Relaxed crystal structures

Np (Pnma), relaxed in r2SCAN:
{"group": "Pnma", "cell": {"a": 6.581, "b": 4.632, "c": 4.769}, "sites": [["Np", "4c", 0.0491, 0.25, 0.2234], ["Np", "4c", 0.319, 0.25, 0.8704]]}
